Relaxed surfaces of Be4Ni3Al5O16 (P1)

Miller indices refer to the conventional cell with roughly a = 5.6 Å, b = 4.4 Å, c = 9.4 Å, alpha = 90.0°, beta = 92.0°, gamma = 90.0°. A slab's termination, or an adsorbate's site, needn't be the most stable one. Unless it was free, the lattice is the bulk crystal's, which may come from another functional.

A (001) slab (10 Al, 8 Be, 6 Ni and 32 O atoms, net moment 9.4 μB), relaxed in r2SCAN with the first 30 atoms held:
56
Lattice="4.4411 0 0 -0.0466 5.557 0 0 0 32.5011" pbc="T T F"
Ni 4.403 1.47 11.362
Al 2.168 4.211 11.75
O 1.192 0.052 12.423
O 1.131 2.706 12.361
Be 1.914 1.383 13.01
O 3.494 1.41 13.043
O 3.274 4.169 13.261
Al 0.019 0.01 13.882
Al -0.01 2.796 13.893
O 1.136 1.414 14.495
O 0.926 4.176 14.725
Be 2.495 4.192 14.767
O 3.307 2.915 15.42
O 3.243 5.508 15.366
Ni 2.217 1.327 16.086
Ni -0.02 4.097 16.415
O 1.103 2.499 17.083
O 1.029 5.486 17.124
Be 0.295 1.225 17.74
O 3.172 1.25 17.793
O 3.351 4.034 17.985
Al 2.232 2.637 18.619
Al 2.198 5.401 18.618
O 1.083 1.234 19.228
O 1.275 4.009 19.458
Be 4.154 4.025 19.463
O 3.344 2.778 20.127
O 3.357 5.304 20.129
Ni 0.036 1.194 20.787
Al 2.242 3.936 21.175
Ni 0.142 4.279 7.359
O 1.011 0.217 7.686
O 0.996 2.802 7.691
Be 0.222 1.506 8.266
O 3.158 1.516 8.464
O 3.226 4.299 8.58
Al 2.213 0.161 9.185
Al 2.194 2.859 9.187
O 1.033 1.496 9.818
O 1.215 4.282 10.039
Be 4.095 4.292 10.103
O 3.345 0.006 10.74
O 3.286 3.049 10.738
O 1.192 2.433 21.746
O 1.199 5.374 21.786
Be 1.974 1.129 22.37
O 3.558 1.147 22.454
O 3.357 3.912 22.666
Al 0.073 2.579 23.333
Al 0.067 5.248 23.317
O 1.14 1.147 23.885
O 1.053 3.914 24.037
Be 2.559 3.915 24.245
O 3.334 2.62 24.813
O 3.321 5.219 24.801
Ni 2.482 1.13 25.137

A (102) slab (15 Al, 12 Be, 9 Ni and 48 O atoms, net moment 9 μB), relaxed in r2SCAN with the first 30 atoms held:
84
Lattice="4.4411 0 0 -0.1671 14.7831 0 0 0 25.4261" pbc="T T F"
Al 2.158 5.24 10.959
Al -0.13 12.656 10.961
O 3.277 6.72 11.361
O 3.154 14.117 11.35
O 1.192 0.978 11.623
O 0.955 8.387 11.623
Ni 4.403 2.746 11.709
Ni 2.096 10.126 11.715
O 3.27 4.387 12.211
O 3.186 11.774 12.214
O 1.201 5.762 12.479
Be 4.08 5.771 12.493
O 0.806 13.189 12.483
Be 2.374 13.175 12.525
Al 0.019 0.015 12.72
Al 2.124 7.369 12.72
Be 1.914 1.629 12.923
Be 0.175 8.994 12.924
O 3.494 1.629 12.966
O 3.051 8.979 12.981
O 0.982 10.394 13.23
O 1.131 3.061 13.267
Ni 4.301 12.051 13.734
Al 2.168 4.611 13.755
O 3.283 6.331 13.822
O 3.122 13.807 13.825
O 1.136 0.706 14.087
O 0.963 8.052 14.076
Al -0.01 2.154 14.504
Al 2.112 9.521 14.502
O 0.843 14.291 6.969
Al 2.106 0.7 7.574
O 3.129 2.198 7.671
O 1.156 4.383 8.07
O 0.947 11.694 8.111
Ni -0.072 13.299 8.219
Ni 2.151 5.891 8.382
O 3.059 7.446 8.697
O 3.175 14.74 8.67
Be 4.055 1.447 8.821
O 0.764 8.941 8.908
O 1.169 1.445 8.951
Al 2.173 3.058 9.023
Be 2.219 8.653 9.184
Al 0.016 10.542 9.231
Be 0.263 4.7 9.382
O 3.154 4.656 9.447
O 3.376 12.105 9.408
Be 1.809 12.207 9.374
O 0.972 6.144 9.779
O 1.059 13.585 9.856
Ni 4.291 7.79 10.139
O 3.117 9.549 10.133
O 3.307 2.023 10.209
Al 2.22 0.351 10.267
O 1.024 3.748 10.499
O 1.035 11.207 10.585
O 3.29 3.616 14.925
O 3.242 10.998 14.854
O 1.126 5.247 15.208
Ni 4.357 6.999 15.208
O 0.852 12.634 15.313
Ni 1.997 14.392 15.303
O 3.277 8.649 15.641
O 3.268 1.23 15.668
O 0.998 2.709 16.011
O 1.153 10.071 16.033
Be 4.047 10.059 16.047
Be 2.549 2.664 16.068
Al 2.201 11.633 16.224
Be -0.061 13.521 16.255
Al -0.019 4.293 16.393
O 3.359 5.897 16.473
O 2.921 13.256 16.527
Be 1.789 5.918 16.552
O 1.081 7.459 16.749
O 0.772 14.726 16.751
Ni 0.002 1.481 17.074
Al 2.358 8.825 17.199
O 3.152 10.514 17.326
O 3.433 2.982 17.383
O 0.9 5.202 17.747
Al 4.295 6.66 17.843
O 3.182 7.831 18.406

A (103) slab (20 Al, 16 Be, 12 Ni and 64 O atoms, net moment 16 μB), relaxed in r2SCAN with the first 56 atoms held:
112
Lattice="4.4411 0 0 -0.2137 19.3908 0 0 0 23.717" pbc="T T F"
O 1.009 3.307 9.691
Ni 2.096 9.772 9.692
Be 1.747 16.172 9.731
O 3.33 1.569 9.756
Al 2.158 4.829 9.841
Al -0.148 14.549 9.826
O 3.327 16.18 9.773
O 0.964 17.644 9.807
O 0.955 8.045 9.919
O 3.186 11.483 9.882
O 0.806 12.923 9.887
Be 2.374 12.917 9.931
O 3.277 6.358 9.966
Al 2.001 19.257 10.005
Ni 4.403 2.515 11.034
O 0.969 15.477 11.044
Be 0.175 8.879 11.087
O 3.051 8.875 11.146
O 0.982 10.312 11.132
O 3.122 13.776 11.094
O 3.27 4.219 11.228
O 1.201 5.621 11.241
Al 2.124 7.245 11.183
Al -0.177 16.978 11.19
O 1.192 0.76 11.273
Be 4.08 5.632 11.253
Ni 4.301 12.033 11.325
O 3.107 18.485 11.305
Be 1.914 1.638 12.432
O 0.963 8.164 12.392
Ni 2.05 14.628 12.393
Al 0.019 0.014 12.527
O 3.494 1.646 12.474
O 1.131 3.109 12.508
O 3.283 6.426 12.457
Al 2.112 9.686 12.542
O 0.909 12.902 12.62
O 3.14 16.34 12.583
O 0.759 17.78 12.588
Be 2.328 17.773 12.632
Al 2.168 4.723 12.706
O 3.231 11.215 12.667
O 1.136 0.943 13.745
Ni 4.356 7.371 13.735
Be 0.128 13.735 13.788
O 3.005 13.732 13.847
O 0.936 15.169 13.833
O 3.076 18.632 13.795
Al -0.01 2.443 13.891
O 3.224 9.076 13.929
O 1.154 10.477 13.942
Al 2.078 12.101 13.884
O 3.274 3.951 14.006
O 1.145 5.617 13.974
Be 4.033 10.489 13.954
Ni 4.254 16.889 14.026
O 0.865 17.855 6.887
O 0.765 8.262 7.018
O 3.46 11.234 7.029
O 3.121 15.935 6.98
O 2.998 6.579 7.138
O 1.256 12.999 7.11
O 3.142 1.287 7.188
O 1.133 3.441 7.175
Ni 2.118 4.986 7.164
Be 2.019 11.654 7.231
Al 1.912 19.184 7.335
Be 2.164 7.852 7.418
Al 4.321 9.703 7.455
Al 2.116 14.548 7.5
O 1.108 10.752 8.199
Ni 4.221 17.043 8.216
O 3.063 8.832 8.31
Al -0.042 12.227 8.347
Al 2.168 2.358 8.365
Be 0.249 4.016 8.399
Be 4.051 0.752 8.472
O 3.14 3.993 8.459
O 0.962 5.51 8.498
Ni 4.277 7.156 8.535
O 1.166 0.749 8.553
O 3.237 13.646 8.584
O 0.987 15.341 8.572
O 3.105 18.661 8.566
O 3.354 6.48 15.148
O 1.057 8.048 15.136
O 0.985 13.025 15.094
Ni 2.166 0.123 15.171
O 3.258 1.748 15.219
Be 1.786 6.53 15.207
O 3.188 11.229 15.157
Be 2.538 3.242 15.32
O 0.984 3.272 15.267
Al -0.023 4.906 15.333
Al 2.152 14.397 15.397
O 0.781 17.857 15.384
Al 2.169 9.594 15.5
O 3.288 15.958 15.455
Al 2.049 16.967 16.233
Be -0.135 18.809 16.297
Al 4.279 7.484 16.365
Ni -0.061 12.047 16.398
Be 4.207 15.032 16.438
O 3.418 3.805 16.549
O 0.898 6.021 16.506
O 0.91 0.698 16.562
Ni -0.013 2.278 16.553
O 1.018 10.622 16.643
O 3.411 13.745 16.585
O 3.168 8.729 16.727
O 1.2 15.463 16.66
O 2.914 18.407 16.702

A (103) slab (20 Al, 16 Be, 12 Ni and 64 O atoms, net moment 17 μB), relaxed in r2SCAN with the first 56 atoms held:
112
Lattice="4.4411 0 0 -0.2137 19.3908 0 0 0 23.717" pbc="T T F"
O 1.009 3.307 9.691
Ni 2.096 9.772 9.692
Be 1.747 16.172 9.731
O 3.33 1.569 9.756
Al 2.158 4.829 9.841
Al -0.148 14.549 9.826
O 3.327 16.18 9.773
O 0.964 17.644 9.807
O 0.955 8.045 9.919
O 3.186 11.483 9.882
O 0.806 12.923 9.887
Be 2.374 12.917 9.931
O 3.277 6.358 9.966
Al 2.001 19.257 10.005
Ni 4.403 2.515 11.034
O 0.969 15.477 11.044
Be 0.175 8.879 11.087
O 3.051 8.875 11.146
O 0.982 10.312 11.132
O 3.122 13.776 11.094
O 3.27 4.219 11.228
O 1.201 5.621 11.241
Al 2.124 7.245 11.183
Al -0.177 16.978 11.19
O 1.192 0.76 11.273
Be 4.08 5.632 11.253
Ni 4.301 12.033 11.325
O 3.107 18.485 11.305
Be 1.914 1.638 12.432
O 0.963 8.164 12.392
Ni 2.05 14.628 12.393
Al 0.019 0.014 12.527
O 3.494 1.646 12.474
O 1.131 3.109 12.508
O 3.283 6.426 12.457
Al 2.112 9.686 12.542
O 0.909 12.902 12.62
O 3.14 16.34 12.583
O 0.759 17.78 12.588
Be 2.328 17.773 12.632
Al 2.168 4.723 12.706
O 3.231 11.215 12.667
O 1.136 0.943 13.745
Ni 4.356 7.371 13.735
Be 0.128 13.735 13.788
O 3.005 13.732 13.847
O 0.936 15.169 13.833
O 3.076 18.632 13.795
Al -0.01 2.443 13.891
O 3.224 9.076 13.929
O 1.154 10.477 13.942
Al 2.078 12.101 13.884
O 3.274 3.951 14.006
O 1.145 5.617 13.974
Be 4.033 10.489 13.954
Ni 4.254 16.889 14.026
O 0.878 17.934 6.873
O 0.766 8.26 7.024
O 3.467 11.227 7.029
O 3.166 15.874 7.009
O 3.003 6.585 7.14
O 1.261 12.986 7.109
O 3.156 1.331 7.188
O 1.134 3.453 7.175
Ni 2.12 4.994 7.165
Be 2.027 11.649 7.236
Al 1.92 19.246 7.322
Be 2.166 7.855 7.423
Al 4.325 9.703 7.459
Al 2.125 14.538 7.507
Ni 4.199 17.047 8.072
O 1.114 10.746 8.207
O 3.066 8.832 8.317
Al -0.033 12.233 8.341
Al 2.171 2.373 8.374
Be 0.249 4.022 8.399
Be 4.057 0.764 8.47
O 3.141 4.003 8.462
O 0.963 5.515 8.5
Ni 4.278 7.158 8.537
O 3.1 18.673 8.538
O 1.17 0.778 8.553
O 3.232 13.625 8.595
O 0.997 15.323 8.577
O 3.355 6.483 15.145
O 1.059 8.049 15.138
O 0.985 13.024 15.094
Ni 2.162 0.124 15.171
O 3.258 1.751 15.22
Be 1.786 6.53 15.207
O 3.187 11.227 15.158
Be 2.537 3.244 15.321
O 0.984 3.272 15.267
Al -0.023 4.903 15.334
Al 2.15 14.399 15.392
O 0.771 17.851 15.381
Al 2.169 9.593 15.5
O 3.287 15.961 15.451
Al 2.044 16.968 16.228
Be -0.144 18.811 16.292
Al 4.28 7.485 16.365
Ni -0.065 12.051 16.397
Be 4.206 15.033 16.435
O 3.416 3.81 16.549
O 0.898 6.021 16.505
O 0.898 0.698 16.565
Ni -0.018 2.279 16.556
O 1.023 10.633 16.642
O 3.409 13.747 16.584
O 3.17 8.731 16.728
O 1.2 15.462 16.658
O 2.903 18.411 16.693

A (10-3) slab (20 Al, 16 Be, 12 Ni and 64 O atoms, net moment 15.8 μB), relaxed in r2SCAN with the first 56 atoms held:
112
Lattice="4.4411 0 0 0.0657 18.9118 0 0 0 23.9619" pbc="T T F"
O 3.247 5.977 9.76
O 1.104 7.694 9.811
O 1.22 12.304 9.847
O 1.021 17.004 9.836
Ni 4.413 18.562 9.759
Al 4.386 4.456 9.919
O 3.302 10.847 9.91
Be 4.099 12.287 9.85
Al 2.177 13.911 9.89
O 3.117 15.525 9.915
Be 0.24 15.574 9.949
O 3.233 1.17 10.032
O 1.062 2.933 10.087
Ni 4.375 9.264 10.061
Al 2.14 6.694 11.092
O 3.296 13.016 11.136
Be 2.421 0.389 11.235
O 1.118 5.146 11.204
O 1.048 14.796 11.154
O 0.852 0.423 11.264
Al 4.358 2.035 11.297
O 3.42 3.66 11.344
Al 2.144 11.516 11.268
Be 1.84 3.7 11.359
O 3.243 8.219 11.422
O 0.982 10.007 11.433
Ni 2.162 16.309 11.433
O 3.235 17.861 11.372
O 3.2 1.159 12.529
Ni 4.366 13.744 12.529
O 1.057 2.876 12.58
O 1.173 7.486 12.616
Be 4.052 7.47 12.62
O 0.974 12.187 12.606
O 3.256 6.029 12.679
Al 2.131 9.093 12.66
O 3.07 10.707 12.684
Be 0.194 10.756 12.718
Al 4.406 18.55 12.688
Ni 4.329 4.446 12.831
O 3.252 15.264 12.802
O 1.081 17.027 12.856
Al 2.094 1.876 13.861
O 3.25 8.198 13.905
O 1.001 9.978 13.923
O 1.071 0.328 13.974
Al 2.097 6.698 14.037
O 0.871 14.517 14.033
Be 2.44 14.483 14.005
O 3.188 13.043 14.141
Al 4.377 16.129 14.067
Be 1.859 17.794 14.128
O 3.44 17.754 14.113
O 3.196 3.401 14.192
O 0.935 5.189 14.202
Ni 2.116 11.492 14.203
O 3.043 1.188 6.986
O 3.249 10.677 6.978
O 0.837 2.847 7.076
O 1.086 12.481 7.08
O 1.323 17.221 7.051
Ni 4.33 4.358 7.187
O 3.321 5.872 7.238
O 3.506 15.528 7.165
O 0.913 7.948 7.259
Be 4.331 16.8 7.312
Be 4.435 1.598 7.371
Al 4.338 9.438 7.376
Ni 4.444 13.86 7.368
Al 2.201 18.704 7.466
Al 2.214 11.478 8.203
O 0.899 0.696 8.341
O 3.417 17.718 8.299
Al 4.378 6.896 8.425
Al 2.256 16.191 8.361
O 0.919 5.276 8.505
Be 2.476 5.27 8.461
Be 1.803 8.526 8.524
O 1.131 10.017 8.541
Ni 2.082 2.224 8.567
O 3.202 3.769 8.568
O 3.371 8.469 8.619
O 3.274 13.013 8.64
O 1.085 14.82 8.67
O 3.283 15.271 15.312
O 1.06 16.987 15.327
O 3.197 1.146 15.379
O 1.036 2.641 15.356
O 3.057 5.845 15.44
O 0.923 7.362 15.399
Ni 4.257 8.926 15.404
Be 3.924 2.64 15.461
Al 2.068 4.222 15.539
Be 0.168 5.875 15.495
O 3.068 10.496 15.645
Al 4.419 13.837 15.574
O 1.121 12.378 15.731
Ni 4.327 18.541 15.666
Al 2.158 16.146 16.42
Al 4.322 11.368 16.515
Al 1.971 1.683 16.579
Be 2.168 9.557 16.59
O 1.02 5.265 16.712
Be 2.041 13.282 16.693
O 3.008 3.146 16.754
Ni 2.041 6.78 16.77
O 1.278 14.626 16.794
O 2.989 8.295 16.881
O 3.482 12.894 16.938
O 0.879 0.373 16.99
O 0.774 9.965 16.983
O 3.181 17.472 16.977
